Relaxed structures from a DFT study of BuOH adsorbed on bare TiN(100)

They can include metastable forms and reference structures, such as a clean host or a free molecule. Learned potentials proposed many of the starting structures, and made any amorphous part.

A slab (C4H10N52OTi52), relaxed in r2SCAN+rVV10 with the first 52 atoms held:
119
Lattice="10.77 0 0 0 10.77 0 0 0 27" pbc="T T F"
N 0 0 5
Ti 2.071 0.414 5
N 4.142 0.828 5
Ti 6.213 1.243 5
N 8.285 1.657 5
Ti 10.356 2.071 5
N 1.657 2.485 5
Ti 3.728 2.9 5
N 5.799 3.314 5
Ti 7.87 3.728 5
N 9.941 4.142 5
Ti 1.243 4.557 5
N 3.314 4.971 5
Ti 5.385 5.385 5
N 7.456 5.799 5
Ti 9.527 6.213 5
N 0.828 6.628 5
Ti 2.9 7.042 5
N 4.971 7.456 5
Ti 7.042 7.87 5
N 9.113 8.285 5
Ti 0.414 8.699 5
N 2.485 9.113 5
Ti 4.557 9.527 5
N 6.628 9.941 5
Ti 8.699 10.356 5
Ti 0 0 7.112
N 2.071 0.414 7.112
Ti 4.142 0.828 7.112
N 6.213 1.243 7.112
Ti 8.285 1.657 7.112
N 10.356 2.071 7.112
Ti 1.657 2.485 7.112
N 3.728 2.9 7.112
Ti 5.799 3.314 7.112
N 7.87 3.728 7.112
Ti 9.941 4.142 7.112
N 1.243 4.557 7.112
Ti 3.314 4.971 7.112
N 5.385 5.385 7.112
Ti 7.456 5.799 7.112
N 9.527 6.213 7.112
Ti 0.828 6.628 7.112
N 2.9 7.042 7.112
Ti 4.971 7.456 7.112
N 7.042 7.87 7.112
Ti 9.113 8.285 7.112
N 0.414 8.699 7.112
Ti 2.485 9.113 7.112
N 4.557 9.527 7.112
Ti 6.628 9.941 7.112
N 8.699 10.356 7.112
N 0 -0.001 9.234
Ti 2.072 0.414 9.22
N 4.143 0.828 9.239
Ti 6.215 1.243 9.222
N 8.285 1.654 9.236
Ti 10.353 2.069 9.222
N 1.656 2.485 9.239
Ti 3.729 2.898 9.22
N 5.8 3.314 9.238
Ti 7.871 3.729 9.221
N 9.94 4.145 9.243
Ti 1.241 4.555 9.22
N 3.314 4.971 9.238
Ti 5.386 5.385 9.221
N 7.456 5.801 9.239
Ti 9.524 6.226 9.235
N 0.827 6.627 9.238
Ti 2.897 7.042 9.218
N 4.973 7.457 9.239
Ti 7.055 7.873 9.224
N 9.113 8.285 9.242
Ti 0.402 8.697 9.227
N 2.483 9.112 9.239
Ti 4.558 9.528 9.218
N 6.628 9.941 9.238
Ti 8.701 10.343 9.23
Ti 0.004 0.005 11.224
Ti 4.141 0.828 11.23
Ti 8.281 1.654 11.231
Ti 1.658 2.487 11.229
Ti 5.8 3.312 11.229
Ti 9.941 4.132 11.231
Ti 3.317 4.97 11.228
Ti 7.447 5.798 11.226
Ti 0.84 6.623 11.224
Ti 4.967 7.456 11.227
Ti 2.489 9.114 11.226
Ti 6.621 9.939 11.227
Ti 9.113 8.309 11.299
N 2.074 0.415 11.384
N 6.211 1.243 11.385
N 10.358 2.072 11.386
N 3.728 2.899 11.384
N 7.868 3.728 11.384
N 1.245 4.555 11.384
N 5.384 5.384 11.384
N 9.53 6.202 11.405
N 2.899 7.041 11.386
N 7.03 7.869 11.366
N 0.426 8.702 11.373
N 4.556 9.528 11.384
N 8.695 10.364 11.369
H 9.329 7.077 13.448
O 9.136 8.023 13.557
H 10.274 10.517 13.651
H 8.81 1.689 13.773
H 7.823 10.109 13.952
H 0.296 8.321 14.276
C 10.033 8.582 14.536
C 9.868 10.083 14.575
C 8.322 1.303 14.678
H 7.284 1.638 14.672
C 8.431 10.557 14.744
H 10.497 10.469 15.385
H 8.831 1.78 15.521
H 9.787 8.144 15.509
H 8.028 10.187 15.693

A slab (C4H10N52OTi52), relaxed in r2SCAN+rVV10 with the first 52 atoms held:
119
Lattice="10.77 0 0 0 10.77 0 0 0 27" pbc="T T F"
N 0 0 5
Ti 2.071 0.414 5
N 4.142 0.828 5
Ti 6.213 1.243 5
N 8.285 1.657 5
Ti 10.356 2.071 5
N 1.657 2.485 5
Ti 3.728 2.9 5
N 5.799 3.314 5
Ti 7.87 3.728 5
N 9.941 4.142 5
Ti 1.243 4.557 5
N 3.314 4.971 5
Ti 5.385 5.385 5
N 7.456 5.799 5
Ti 9.527 6.213 5
N 0.828 6.628 5
Ti 2.9 7.042 5
N 4.971 7.456 5
Ti 7.042 7.87 5
N 9.113 8.285 5
Ti 0.414 8.699 5
N 2.485 9.113 5
Ti 4.557 9.527 5
N 6.628 9.941 5
Ti 8.699 10.356 5
Ti 0 0 7.112
N 2.071 0.414 7.112
Ti 4.142 0.828 7.112
N 6.213 1.243 7.112
Ti 8.285 1.657 7.112
N 10.356 2.071 7.112
Ti 1.657 2.485 7.112
N 3.728 2.9 7.112
Ti 5.799 3.314 7.112
N 7.87 3.728 7.112
Ti 9.941 4.142 7.112
N 1.243 4.557 7.112
Ti 3.314 4.971 7.112
N 5.385 5.385 7.112
Ti 7.456 5.799 7.112
N 9.527 6.213 7.112
Ti 0.828 6.628 7.112
N 2.9 7.042 7.112
Ti 4.971 7.456 7.112
N 7.042 7.87 7.112
Ti 9.113 8.285 7.112
N 0.414 8.699 7.112
Ti 2.485 9.113 7.112
N 4.557 9.527 7.112
Ti 6.628 9.941 7.112
N 8.699 10.356 7.112
Ti 2.073 0.413 9.221
N 4.143 0.828 9.239
Ti 6.214 1.244 9.219
N 8.285 1.654 9.239
Ti 10.356 2.068 9.218
N 1.657 2.485 9.238
Ti 3.729 2.901 9.22
N 5.8 3.315 9.238
Ti 7.869 3.731 9.219
N 9.941 4.144 9.239
Ti 1.243 4.557 9.22
N 3.314 4.972 9.238
Ti 5.385 5.387 9.224
N 7.456 5.8 9.234
Ti 9.524 6.226 9.227
N 0.828 6.628 9.239
Ti 2.9 7.043 9.221
N 4.974 7.457 9.236
Ti 7.055 7.872 9.23
N 9.113 8.284 9.242
Ti 0.402 8.697 9.235
N 2.483 9.112 9.243
Ti 4.559 9.526 9.221
N 6.629 9.942 9.238
Ti 8.701 10.342 9.224
N 0 10.768 9.239
Ti 0 0.011 11.226
Ti 4.142 0.829 11.229
Ti 8.284 1.659 11.227
Ti 1.658 2.488 11.228
Ti 5.8 3.312 11.229
Ti 9.942 4.137 11.226
Ti 3.316 4.971 11.228
Ti 7.456 5.794 11.224
Ti 0.835 6.619 11.224
Ti 4.972 7.458 11.231
Ti 2.496 9.114 11.232
Ti 6.625 9.947 11.227
Ti 9.091 8.276 11.299
N 2.073 0.417 11.384
N 6.213 1.245 11.383
N 10.357 2.071 11.384
N 3.729 2.9 11.384
N 7.87 3.727 11.385
N 1.244 4.556 11.385
N 5.384 5.382 11.382
N 9.53 6.202 11.373
N 2.9 7.04 11.384
N 7.034 7.869 11.37
N 0.426 8.703 11.405
N 4.556 9.53 11.388
N 8.695 10.367 11.365
H 10.314 8.568 13.437
H 7.547 6.324 13.648
O 9.37 8.37 13.557
H 5.185 6.891 13.764
H 6.939 8.734 13.969
H 9.877 6.481 14.264
C 9.224 7.32 14.53
C 7.783 6.866 14.574
C 5.339 7.481 14.677
H 4.617 8.299 14.68
C 6.771 7.99 14.752
H 7.686 6.13 15.38
H 5.105 6.814 15.51
H 9.53 7.716 15.505
H 6.947 8.496 15.708

A slab (C4H10N52OTi52), relaxed in r2SCAN+rVV10 with the first 52 atoms held:
119
Lattice="10.77 0 0 0 10.77 0 0 0 27" pbc="T T F"
N 0 0 5
Ti 2.071 0.414 5
N 4.142 0.828 5
Ti 6.213 1.243 5
N 8.285 1.657 5
Ti 10.356 2.071 5
N 1.657 2.485 5
Ti 3.728 2.9 5
N 5.799 3.314 5
Ti 7.87 3.728 5
N 9.941 4.142 5
Ti 1.243 4.557 5
N 3.314 4.971 5
Ti 5.385 5.385 5
N 7.456 5.799 5
Ti 9.527 6.213 5
N 0.828 6.628 5
Ti 2.9 7.042 5
N 4.971 7.456 5
Ti 7.042 7.87 5
N 9.113 8.285 5
Ti 0.414 8.699 5
N 2.485 9.113 5
Ti 4.557 9.527 5
N 6.628 9.941 5
Ti 8.699 10.356 5
Ti 0 0 7.112
N 2.071 0.414 7.112
Ti 4.142 0.828 7.112
N 6.213 1.243 7.112
Ti 8.285 1.657 7.112
N 10.356 2.071 7.112
Ti 1.657 2.485 7.112
N 3.728 2.9 7.112
Ti 5.799 3.314 7.112
N 7.87 3.728 7.112
Ti 9.941 4.142 7.112
N 1.243 4.557 7.112
Ti 3.314 4.971 7.112
N 5.385 5.385 7.112
Ti 7.456 5.799 7.112
N 9.527 6.213 7.112
Ti 0.828 6.628 7.112
N 2.9 7.042 7.112
Ti 4.971 7.456 7.112
N 7.042 7.87 7.112
Ti 9.113 8.285 7.112
N 0.414 8.699 7.112
Ti 2.485 9.113 7.112
N 4.557 9.527 7.112
Ti 6.628 9.941 7.112
N 8.699 10.356 7.112
Ti 2.07 0.412 9.22
N 4.141 0.828 9.238
Ti 6.213 1.244 9.22
N 8.285 1.658 9.239
Ti 10.356 2.073 9.22
N 1.656 2.489 9.24
Ti 3.727 2.898 9.22
N 5.798 3.314 9.238
Ti 7.87 3.73 9.224
N 9.942 4.143 9.236
Ti 1.239 4.572 9.234
N 3.313 4.971 9.24
Ti 5.383 5.384 9.219
N 7.458 5.8 9.234
Ti 9.539 6.215 9.226
N 0.829 6.628 9.243
Ti 2.888 7.04 9.221
N 4.968 7.456 9.238
Ti 7.045 7.87 9.219
N 9.115 8.285 9.236
Ti 0.417 8.684 9.235
N 2.485 9.112 9.239
Ti 4.556 9.528 9.222
N 6.628 9.941 9.238
Ti 8.699 10.358 9.22
N 0.001 10.767 9.243
Ti 0 0.006 11.232
Ti 4.141 0.829 11.229
Ti 8.284 1.655 11.229
Ti 1.657 2.487 11.229
Ti 5.799 3.313 11.228
Ti 9.939 4.14 11.225
Ti 3.32 4.972 11.228
Ti 7.449 5.8 11.225
Ti 4.974 7.457 11.225
Ti 9.104 8.288 11.221
Ti 2.49 9.113 11.228
Ti 6.625 9.942 11.229
Ti 0.836 6.616 11.305
N 2.072 0.415 11.385
N 6.213 1.243 11.385
N 10.355 2.07 11.387
N 3.729 2.898 11.384
N 7.868 3.728 11.386
N 1.245 4.549 11.396
N 5.384 5.384 11.383
N 9.515 6.212 11.357
N 2.915 7.044 11.356
N 7.042 7.872 11.387
N 0.41 8.707 11.401
N 4.557 9.528 11.384
N 8.696 10.358 11.384
O 0.869 6.829 13.548
H 9.755 4.796 13.732
H 0.396 7.657 13.696
H 7.352 5.295 13.789
H 9.038 7.185 13.898
H 1.306 5.07 14.428
C 9.952 5.388 14.635
C 0.611 5.892 14.606
H 6.742 6.731 14.622
C 7.485 5.935 14.671
C 8.902 6.486 14.733
H 9.855 4.697 15.481
H 7.264 5.307 15.538
H 0.874 6.37 15.556
H 9.045 7.061 15.656

A slab (C4H10N52OTi52), relaxed in r2SCAN+rVV10 with the first 52 atoms held:
119
Lattice="10.77 0 0 0 10.77 0 0 0 27" pbc="T T F"
N 0 0 5
Ti 2.071 0.414 5
N 4.142 0.828 5
Ti 6.213 1.243 5
N 8.285 1.657 5
Ti 10.356 2.071 5
N 1.657 2.485 5
Ti 3.728 2.9 5
N 5.799 3.314 5
Ti 7.87 3.728 5
N 9.941 4.142 5
Ti 1.243 4.557 5
N 3.314 4.971 5
Ti 5.385 5.385 5
N 7.456 5.799 5
Ti 9.527 6.213 5
N 0.828 6.628 5
Ti 2.9 7.042 5
N 4.971 7.456 5
Ti 7.042 7.87 5
N 9.113 8.285 5
Ti 0.414 8.699 5
N 2.485 9.113 5
Ti 4.557 9.527 5
N 6.628 9.941 5
Ti 8.699 10.356 5
Ti 0 0 7.112
N 2.071 0.414 7.112
Ti 4.142 0.828 7.112
N 6.213 1.243 7.112
Ti 8.285 1.657 7.112
N 10.356 2.071 7.112
Ti 1.657 2.485 7.112
N 3.728 2.9 7.112
Ti 5.799 3.314 7.112
N 7.87 3.728 7.112
Ti 9.941 4.142 7.112
N 1.243 4.557 7.112
Ti 3.314 4.971 7.112
N 5.385 5.385 7.112
Ti 7.456 5.799 7.112
N 9.527 6.213 7.112
Ti 0.828 6.628 7.112
N 2.9 7.042 7.112
Ti 4.971 7.456 7.112
N 7.042 7.87 7.112
Ti 9.113 8.285 7.112
N 0.414 8.699 7.112
Ti 2.485 9.113 7.112
N 4.557 9.527 7.112
Ti 6.628 9.941 7.112
N 8.699 10.356 7.112
Ti 2.073 0.413 9.22
N 4.143 0.828 9.239
Ti 6.216 1.243 9.224
N 8.286 1.655 9.234
Ti 10.355 2.068 9.219
N 1.657 2.485 9.238
Ti 3.729 2.9 9.22
N 5.799 3.315 9.238
Ti 7.869 3.729 9.219
N 9.941 4.144 9.238
Ti 1.243 4.557 9.221
N 3.314 4.972 9.238
Ti 5.383 5.386 9.22
N 7.456 5.8 9.24
Ti 9.525 6.225 9.221
N 0.827 6.628 9.239
Ti 2.897 7.043 9.22
N 4.974 7.457 9.24
Ti 7.057 7.873 9.234
N 9.113 8.284 9.243
Ti 0.399 8.696 9.235
N 2.482 9.112 9.243
Ti 4.559 9.527 9.22
N 6.629 9.941 9.235
Ti 8.7 10.344 9.226
N 0 10.768 9.237
Ti 0.004 0.009 11.222
Ti 4.14 0.829 11.229
Ti 8.285 1.664 11.225
Ti 1.658 2.488 11.229
Ti 5.798 3.314 11.228
Ti 9.942 4.139 11.225
Ti 3.314 4.972 11.229
Ti 7.457 5.793 11.228
Ti 0.828 6.624 11.228
Ti 4.972 7.456 11.229
Ti 2.491 9.113 11.231
Ti 6.625 9.944 11.225
Ti 9.102 8.277 11.305
N 2.073 0.417 11.384
N 6.213 1.245 11.385
N 10.357 2.071 11.388
N 3.728 2.9 11.385
N 7.869 3.729 11.384
N 1.243 4.556 11.384
N 5.383 5.383 11.384
N 9.529 6.197 11.356
N 2.9 7.041 11.385
N 7.034 7.868 11.395
N 0.422 8.703 11.4
N 4.556 9.528 11.387
N 8.698 10.367 11.358
O 9.308 8.24 13.547
H 10.122 8.733 13.711
H 7.231 10.081 13.717
H 7.689 1.721 13.79
H 9.606 0.073 13.92
H 7.545 7.761 14.396
C 8.35 8.471 14.593
C 7.817 9.889 14.626
C 8.893 0.19 14.746
C 8.314 1.596 14.684
H 9.095 2.357 14.658
H 7.665 1.797 15.54
H 8.818 8.21 15.549
H 7.113 9.965 15.462
H 9.455 0.051 15.677

A slab (C4H10N52OTi52), relaxed in rev-vdW-DF2 with the first 52 atoms held:
119
Lattice="10.7851 0 0 0 10.7851 0 0 0 27.0378" pbc="T T F"
N 0 0 5.007
Ti 2.074 0.415 5.007
N 4.148 0.829 5.007
Ti 6.222 1.245 5.007
N 8.297 1.659 5.007
Ti 10.37 2.074 5.007
N 1.659 2.489 5.007
Ti 3.733 2.904 5.007
N 5.807 3.319 5.007
Ti 7.881 3.733 5.007
N 9.955 4.148 5.007
Ti 1.245 4.563 5.007
N 3.319 4.978 5.007
Ti 5.393 5.393 5.007
N 7.466 5.807 5.007
Ti 9.54 6.222 5.007
N 0.829 6.637 5.007
Ti 2.904 7.052 5.007
N 4.978 7.466 5.007
Ti 7.052 7.881 5.007
N 9.126 8.297 5.007
Ti 0.415 8.711 5.007
N 2.489 9.126 5.007
Ti 4.563 9.54 5.007
N 6.637 9.955 5.007
Ti 8.711 10.37 5.007
Ti 0 0 7.122
N 2.074 0.415 7.122
Ti 4.148 0.829 7.122
N 6.222 1.245 7.122
Ti 8.297 1.659 7.122
N 10.37 2.074 7.122
Ti 1.659 2.489 7.122
N 3.733 2.904 7.122
Ti 5.807 3.319 7.122
N 7.881 3.733 7.122
Ti 9.955 4.148 7.122
N 1.245 4.563 7.122
Ti 3.319 4.978 7.122
N 5.393 5.393 7.122
Ti 7.466 5.807 7.122
N 9.54 6.222 7.122
Ti 0.829 6.637 7.122
N 2.904 7.052 7.122
Ti 4.978 7.466 7.122
N 7.052 7.881 7.122
Ti 9.126 8.297 7.122
N 0.415 8.711 7.122
Ti 2.489 9.126 7.122
N 4.563 9.54 7.122
Ti 6.637 9.955 7.122
N 8.711 10.37 7.122
N 0 0 9.247
Ti 2.075 0.415 9.23
Ti 6.223 1.245 9.23
N 8.296 1.656 9.249
Ti 10.368 2.072 9.231
Ti 3.734 2.902 9.229
Ti 7.882 3.734 9.23
Ti 1.243 4.561 9.23
Ti 5.393 5.393 9.23
Ti 9.537 6.235 9.244
Ti 2.901 7.052 9.227
Ti 7.065 7.884 9.234
Ti 0.402 8.709 9.237
Ti 4.564 9.541 9.227
Ti 8.714 10.357 9.24
N 4.149 0.829 9.252
N 1.658 2.489 9.252
N 5.808 3.318 9.251
N 9.954 4.151 9.256
N 3.318 4.978 9.251
N 7.467 5.809 9.252
N 0.828 6.637 9.252
N 4.98 7.467 9.252
N 9.126 8.296 9.254
N 2.486 9.125 9.252
N 6.637 9.955 9.251
Ti 0.004 0.006 11.239
Ti 4.147 0.829 11.245
Ti 8.293 1.657 11.242
Ti 1.661 2.491 11.244
Ti 5.808 3.316 11.243
Ti 9.955 4.138 11.246
Ti 3.322 4.977 11.243
Ti 7.457 5.806 11.241
Ti 0.841 6.631 11.239
Ti 4.974 7.467 11.242
Ti 2.492 9.126 11.241
Ti 6.631 9.953 11.242
Ti 9.126 8.32 11.312
N 2.076 0.415 11.398
N 6.22 1.245 11.398
N 10.371 2.075 11.401
N 3.733 2.903 11.398
N 7.879 3.733 11.397
N 1.246 4.561 11.397
N 5.392 5.392 11.397
N 9.543 6.211 11.419
N 2.903 7.051 11.4
N 7.04 7.88 11.38
N 0.426 8.715 11.388
N 4.562 9.541 11.398
N 8.707 10.379 11.388
H 9.34 7.064 13.469
O 9.145 8.02 13.586
H 10.238 10.538 13.697
H 8.716 1.703 13.924
H 7.791 10.112 14.066
H 0.306 8.335 14.29
C 10.05 8.579 14.567
C 9.865 10.082 14.634
C 8.302 1.276 14.856
H 7.255 1.601 14.938
C 8.426 10.54 14.86
H 10.521 10.466 15.435
H 9.821 8.119 15.544
H 8.87 1.729 15.684
H 8.051 10.128 15.813

A slab (C4H10N52OTi52), relaxed in vdW-DF2 with the first 52 atoms held:
119
Lattice="11.0371 0 0 0 11.0371 0 0 0 27.6696" pbc="T T F"
N 0 0 5.124
Ti 2.122 0.424 5.124
N 4.245 0.849 5.124
Ti 6.367 1.274 5.124
N 8.491 1.698 5.124
Ti 10.613 2.122 5.124
N 1.698 2.547 5.124
Ti 3.821 2.972 5.124
N 5.943 3.396 5.124
Ti 8.065 3.821 5.124
N 10.188 4.245 5.124
Ti 1.274 4.67 5.124
N 3.396 5.094 5.124
Ti 5.519 5.519 5.124
N 7.641 5.943 5.124
Ti 9.763 6.367 5.124
N 0.849 6.792 5.124
Ti 2.972 7.217 5.124
N 5.094 7.641 5.124
Ti 7.217 8.065 5.124
N 9.339 8.491 5.124
Ti 0.424 8.915 5.124
N 2.547 9.339 5.124
Ti 4.67 9.763 5.124
N 6.792 10.188 5.124
Ti 8.915 10.613 5.124
Ti 0 0 7.288
N 2.122 0.424 7.288
Ti 4.245 0.849 7.288
N 6.367 1.274 7.288
Ti 8.491 1.698 7.288
N 10.613 2.122 7.288
Ti 1.698 2.547 7.288
N 3.821 2.972 7.288
Ti 5.943 3.396 7.288
N 8.065 3.821 7.288
Ti 10.188 4.245 7.288
N 1.274 4.67 7.288
Ti 3.396 5.094 7.288
N 5.519 5.519 7.288
Ti 7.641 5.943 7.288
N 9.763 6.367 7.288
Ti 0.849 6.792 7.288
N 2.972 7.217 7.288
Ti 5.094 7.641 7.288
N 7.217 8.065 7.288
Ti 9.339 8.491 7.288
N 0.424 8.915 7.288
Ti 2.547 9.339 7.288
N 4.67 9.763 7.288
Ti 6.792 10.188 7.288
N 8.915 10.613 7.288
Ti 2.124 0.424 9.447
Ti 6.368 1.274 9.448
Ti 10.611 2.12 9.447
Ti 3.821 2.97 9.447
Ti 8.066 3.823 9.447
Ti 1.272 4.667 9.447
Ti 5.518 5.518 9.447
Ti 2.967 7.216 9.444
Ti 4.672 9.764 9.444
N 0.001 -0.001 9.474
N 4.245 0.848 9.479
N 8.49 1.695 9.476
N 1.697 2.547 9.479
N 5.944 3.396 9.478
N 10.186 4.248 9.484
N 3.396 5.094 9.478
N 7.641 5.944 9.48
Ti 9.76 6.385 9.465
N 0.847 6.791 9.479
N 5.096 7.641 9.48
Ti 7.235 8.068 9.456
N 9.339 8.49 9.481
Ti 0.407 8.912 9.459
N 2.544 9.338 9.48
N 6.793 10.187 9.479
Ti 8.918 10.593 9.462
Ti 0.008 0.011 11.507
Ti 4.243 0.848 11.516
Ti 8.487 1.695 11.509
Ti 1.7 2.552 11.515
Ti 5.944 3.392 11.514
Ti 10.185 4.235 11.517
Ti 3.401 5.094 11.513
Ti 7.63 5.939 11.511
Ti 0.861 6.782 11.51
Ti 5.09 7.641 11.512
Ti 2.549 9.338 11.511
Ti 6.783 10.185 11.512
N 7.203 8.063 11.636
Ti 9.342 8.513 11.595
N 0.438 8.919 11.647
N 8.911 10.621 11.648
N 2.125 0.425 11.654
N 6.366 1.274 11.654
N 10.613 2.123 11.657
N 3.821 2.971 11.653
N 8.063 3.818 11.653
N 1.276 4.668 11.653
N 5.518 5.517 11.653
N 9.765 6.353 11.67
N 2.971 7.215 11.655
N 4.669 9.764 11.653
H 9.495 7.258 13.893
O 9.347 8.223 13.929
H 10.358 10.775 14.116
H 8.734 1.683 14.441
H 7.918 10.316 14.534
H 0.24 8.573 14.689
C 10.24 8.796 14.957
C 10.018 10.304 15.046
C 8.56 10.725 15.319
C 8.397 1.218 15.375
H 7.353 1.501 15.528
H 10.673 10.683 15.84
H 9.999 8.311 15.908
H 8.991 1.653 16.184
H 8.223 10.28 16.263
